Relaxed structures: Fm-3m NaCl(110) on R-3c NdAlO3(10-14)

2 cells of NaCl(110) on 1 of NdAlO3(10-14), with [001] along [1-210]; the film is strained by −4.2% and −4.6% in the plane and +4.0% along its normal. The learned potential PET-MAD placed the film on the substrate, for up to three pairs of terminations. DFT then relaxed up to 6 Å on each side of the interface, with the rest of the substrate held and the rest of the film rigid, and the same atoms of each slab alone.

The interface (14 Al, 20 Cl, 20 Na, 14 Nd and 42 O atoms), relaxed in r2SCAN+rVV10:
110
Lattice="5.3164 0 0 0 7.4902 0 0 0 51.84" pbc="T T F"
O 1.67 3.624 6.774
O 3.642 7.37 6.776
O 0.041 1.733 7.742
Nd 2.65 1.732 7.737
Nd 2.665 5.48 7.736
O 5.276 5.481 7.741
Al 0.21 3.614 7.872
Al 5.105 7.358 7.874
O 3.891 3.571 8.903
O 1.423 7.316 8.907
O 1.191 3.666 9.383
O 4.122 7.412 9.384
Nd 0.009 1.739 10.495
O 2.555 1.747 10.479
Al 2.665 3.62 10.482
O 2.762 5.492 10.48
Nd 5.306 5.484 10.495
Al 2.65 7.365 10.484
O 4.111 3.519 11.694
O 1.205 7.264 11.695
O 1.453 3.739 11.975
O 3.863 7.484 11.974
O 0.251 1.759 13.17
Nd 2.658 1.759 13.17
Al 0 3.631 13.17
Nd 2.658 5.504 13.17
O 5.066 5.504 13.17
Al 0 7.376 13.17
O 3.862 3.468 14.365
O 1.454 7.213 14.365
O 4.113 0.079 14.614
O 1.204 3.824 14.614
Nd 0 1.787 15.808
O 2.408 1.787 15.808
Al 2.658 3.66 15.808
Nd 0 5.532 15.808
O 2.909 5.532 15.808
Al 2.658 7.405 15.808
O 4.113 3.496 17.003
O 1.204 7.241 17.003
O 3.862 0.107 17.252
O 1.454 3.852 17.252
O 0.251 1.816 18.446
Nd 2.658 1.816 18.446
Al 0 3.688 18.446
Nd 2.658 5.561 18.446
O 5.066 5.561 18.446
Al 0 7.433 18.446
O 3.814 3.558 19.599
O 1.503 7.303 19.596
O 4.149 0.097 19.941
O 1.165 3.842 19.942
O 2.492 1.844 21.112
Nd 0.01 1.858 21.104
Al 2.653 3.715 21.087
O 2.819 5.587 21.112
Nd 5.3 5.598 21.104
Al 2.661 7.46 21.087
O 4.157 3.642 22.174
O 1.154 7.385 22.165
O 3.855 0.061 22.661
O 1.451 3.805 22.665
O 0.081 1.859 23.736
Nd 2.626 1.875 23.691
Al 5.122 3.725 23.742
Nd 2.68 5.614 23.692
O 5.221 5.613 23.736
Al 0.193 7.47 23.722
O 3.567 3.705 24.72
O 1.742 7.451 24.719
Cl 0.693 3.77 26.475
Cl 4.668 0.016 26.606
Na 3.294 3.715 26.891
Na 2.044 7.46 26.891
Na 5.292 1.841 28.672
Na 5.302 5.615 28.662
Cl 2.627 1.86 28.826
Cl 2.643 5.588 28.827
Cl 5.26 3.723 30.744
Na 2.598 3.722 30.819
Cl 0.005 7.467 30.762
Na 2.666 7.466 30.813
Cl 2.63 1.847 32.83
Na 5.288 1.847 32.83
Cl 2.63 5.592 32.83
Na 5.288 5.592 32.83
Na 2.63 3.72 34.87
Cl 5.288 3.72 34.87
Na 2.63 7.465 34.87
Cl 5.288 7.465 34.87
Cl 2.63 1.847 36.911
Na 5.288 1.847 36.911
Cl 2.63 5.592 36.911
Na 5.288 5.592 36.911
Na 2.63 3.72 38.951
Cl 5.288 3.72 38.951
Na 2.63 7.465 38.951
Cl 5.288 7.465 38.951
Cl 2.63 1.847 41.01
Na 5.288 1.848 40.954
Cl 2.63 5.592 41.01
Na 5.288 5.593 40.954
Cl 5.287 3.719 42.984
Cl 5.287 7.464 42.984
Na 2.629 3.722 43.098
Na 2.629 7.467 43.098
Na 5.285 1.844 44.895
Na 5.285 5.589 44.895
Cl 2.629 1.848 45.114
Cl 2.629 5.593 45.114

The strained slab of Fm-3m NaCl(110) alone (20 Cl and 20 Na atoms), relaxed in r2SCAN+rVV10:
40
Lattice="5.3164 0 0 0 7.4902 0 0 0 32" pbc="T T F"
Cl 5.26 3.691 6.778
Cl 5.26 7.436 6.778
Na 2.6 3.69 6.994
Na 2.6 7.435 6.994
Na 5.26 1.82 8.793
Na 5.26 5.565 8.793
Cl 2.602 1.82 8.906
Cl 2.602 5.565 8.906
Na 2.603 3.694 10.934
Cl 5.261 3.691 10.882
Na 2.603 7.439 10.934
Cl 5.261 7.436 10.882
Cl 2.604 1.82 12.939
Na 5.262 1.82 12.939
Cl 2.604 5.565 12.939
Na 5.262 5.565 12.939
Na 2.604 3.692 14.979
Cl 5.262 3.692 14.979
Na 2.604 7.438 14.979
Cl 5.262 7.438 14.979
Cl 2.604 1.82 17.019
Na 5.262 1.82 17.019
Cl 2.604 5.565 17.019
Na 5.262 5.565 17.019
Na 2.604 3.692 19.06
Cl 5.262 3.692 19.06
Na 2.604 7.438 19.06
Cl 5.262 7.438 19.06
Cl 2.603 1.819 21.119
Na 5.262 1.821 21.062
Cl 2.603 5.564 21.119
Na 5.262 5.566 21.062
Cl 5.261 3.692 23.093
Cl 5.261 7.437 23.093
Na 2.602 3.695 23.206
Na 2.602 7.44 23.206
Na 5.259 1.817 25.004
Na 5.259 5.562 25.004
Cl 2.603 1.82 25.222
Cl 2.603 5.566 25.222
